Relaxed structures: F-43m InAs(110) on Pnma SnSe(100)

3 cells of InAs(110) on 4 of SnSe(100), with [1-10] along [010]; the film is strained by +0.9% and −4.5% in the plane and +1.0% along its normal. The learned potential PET-MAD placed the film on the substrate, for up to three pairs of terminations. DFT then relaxed up to 6 Å on each side of the interface, with the rest of the substrate held and the rest of the film rigid, and the same atoms of each slab alone.

The interface (33 As, 33 In, 32 Se and 32 Sn atoms), relaxed in r2SCAN+rVV10:
130
Lattice="4.1122 0 0 0 18.4323 0 0 0 60.48" pbc="T T F"
Sn 3.068 4.126 7.599
Sn 3.068 8.734 7.599
Sn 3.068 13.342 7.599
Sn 3.068 17.95 7.599
Se 1.012 2.27 7.904
Se 1.012 6.878 7.904
Se 1.012 11.486 7.904
Se 1.012 16.095 7.904
Se 3.067 4.575 10.301
Se 3.067 9.184 10.301
Se 3.067 13.792 10.301
Se 3.067 18.4 10.301
Sn 1.01 1.81 10.604
Sn 1.01 6.418 10.604
Sn 1.01 11.026 10.604
Sn 1.01 15.634 10.604
Sn 3.084 2.869 13.363
Sn 3.084 7.477 13.363
Sn 3.084 12.085 13.363
Sn 3.084 16.693 13.363
Se 1.028 0.089 13.699
Se 1.028 4.697 13.699
Se 1.028 9.305 13.699
Se 1.028 13.913 13.699
Se 3.084 2.393 16.088
Se 3.084 7.001 16.088
Se 3.084 11.609 16.088
Se 3.084 16.217 16.088
Sn 1.028 0.565 16.424
Sn 1.028 5.173 16.424
Sn 1.028 9.781 16.424
Sn 1.028 14.389 16.424
Sn 3.084 4.043 19.106
Sn 3.084 8.651 19.106
Sn 3.084 13.259 19.106
Sn 3.084 17.868 19.106
Se 1.028 2.216 19.442
Se 1.028 6.824 19.442
Se 1.028 11.432 19.442
Se 1.028 16.04 19.442
Se 3.084 4.519 21.831
Se 3.084 9.128 21.831
Se 3.084 13.736 21.831
Se 3.084 18.344 21.831
Sn 1.028 1.739 22.167
Sn 1.028 6.347 22.167
Sn 1.028 10.956 22.167
Sn 1.028 15.563 22.167
Sn 3.092 3.138 24.436
Sn 3.091 17.072 24.792
Sn 3.095 7.512 24.935
Sn 3.094 12.233 24.868
Se 1.034 0.353 25.148
Se 1.035 4.782 25.082
Se 1.039 9.348 25.171
Se 1.038 14.059 25.255
Se 3.096 11.659 27.535
Se 3.098 7.209 27.652
Sn 1.04 9.808 27.885
Sn 1.042 5.37 28.014
Sn 1.041 14.188 28.04
Se 3.097 16.108 28.119
Sn 1.046 0.873 28.441
Se 3.102 2.718 28.765
As 1.041 11.971 30.688
As 1.045 5.734 30.818
In 3.099 16.611 30.821
As 1.043 18.174 30.941
In 3.101 4.141 31.076
In 3.097 10.62 31.442
As 3.098 14.946 32.917
In 1.042 7.12 33.032
In 1.042 13.332 32.966
In 1.042 1.026 33.198
As 3.099 2.597 33.175
As 3.098 8.71 33.165
As 1.041 11.889 35.204
In 3.098 16.329 35.19
In 3.097 4.122 35.283
As 1.04 5.705 35.256
In 3.097 10.28 35.291
As 1.042 17.918 35.297
In 1.041 1.023 37.422
As 3.097 2.617 37.422
In 1.041 7.167 37.422
As 3.097 8.761 37.422
In 1.041 13.311 37.422
As 3.097 14.905 37.422
In 3.097 4.095 39.596
As 1.041 5.689 39.595
In 3.097 10.239 39.596
As 1.041 11.833 39.595
In 3.097 16.383 39.596
As 1.041 17.977 39.595
In 1.041 1.023 41.769
As 3.097 2.617 41.769
In 1.041 7.167 41.769
As 3.097 8.761 41.769
In 1.041 13.311 41.769
As 3.097 14.905 41.769
In 3.097 4.095 43.942
As 1.041 5.689 43.942
In 3.097 10.239 43.942
As 1.041 11.833 43.942
In 3.097 16.383 43.942
As 1.041 17.977 43.942
In 1.041 1.023 46.115
As 3.097 2.617 46.115
In 1.041 7.167 46.115
As 3.097 8.761 46.115
In 1.041 13.311 46.115
As 3.097 14.905 46.115
In 3.1 4.121 48.248
In 3.1 10.265 48.248
In 3.1 16.409 48.248
As 1.044 5.724 48.314
As 1.044 11.868 48.314
As 1.044 18.012 48.314
As 3.1 2.613 50.417
As 3.1 8.757 50.417
As 3.1 14.901 50.417
In 1.045 1.014 50.551
In 1.045 7.158 50.551
In 1.045 13.302 50.551
In 3.098 4.55 52.13
In 3.098 10.694 52.13
In 3.098 16.838 52.13
As 1.042 5.903 52.895
As 1.042 12.047 52.895
As 1.042 18.191 52.895

The strained slab of F-43m InAs(110) alone (33 As and 33 In atoms), relaxed in r2SCAN+rVV10:
66
Lattice="4.1122 0 0 0 18.4323 0 0 0 35.84" pbc="T T F"
As 1.041 5.894 6.785
As 1.041 12.039 6.786
As 1.041 18.183 6.785
In 3.097 4.546 7.558
In 3.097 10.691 7.558
In 3.097 16.835 7.558
In 1.042 1.006 9.119
In 1.042 7.15 9.119
In 1.042 13.295 9.119
As 3.098 2.607 9.277
As 3.098 8.751 9.277
As 3.098 14.895 9.277
In 3.094 4.123 11.437
As 1.038 5.726 11.369
In 3.095 10.267 11.436
As 1.039 11.87 11.369
In 3.095 16.411 11.437
As 1.039 18.014 11.369
In 1.036 1.024 13.572
As 3.091 2.618 13.572
In 1.036 7.168 13.572
As 3.091 8.762 13.572
In 1.036 13.312 13.572
As 3.091 14.907 13.572
In 3.092 4.096 15.745
As 1.035 5.691 15.745
In 3.092 10.24 15.745
As 1.035 11.835 15.745
In 3.092 16.384 15.745
As 1.035 17.979 15.745
In 1.036 1.024 17.918
As 3.091 2.618 17.918
In 1.036 7.168 17.918
As 3.091 8.762 17.918
In 1.036 13.312 17.918
As 3.091 14.907 17.918
In 3.092 4.096 20.092
As 1.035 5.691 20.091
In 3.092 10.24 20.092
As 1.035 11.835 20.091
In 3.092 16.384 20.092
As 1.035 17.979 20.091
In 1.036 1.024 22.265
As 3.091 2.618 22.265
In 1.036 7.168 22.265
As 3.091 8.762 22.265
In 1.036 13.312 22.265
As 3.091 14.907 22.265
In 3.094 4.122 24.398
In 3.094 10.266 24.398
In 3.094 16.41 24.398
As 1.038 5.725 24.463
As 1.038 11.87 24.463
As 1.038 18.014 24.463
As 3.094 2.614 26.567
As 3.094 8.758 26.567
As 3.094 14.902 26.567
In 1.039 1.015 26.701
In 1.039 7.159 26.701
In 1.039 13.303 26.701
In 3.092 4.551 28.28
In 3.092 10.695 28.28
In 3.092 16.84 28.28
As 1.036 5.904 29.045
As 1.036 12.048 29.045
As 1.036 18.192 29.045
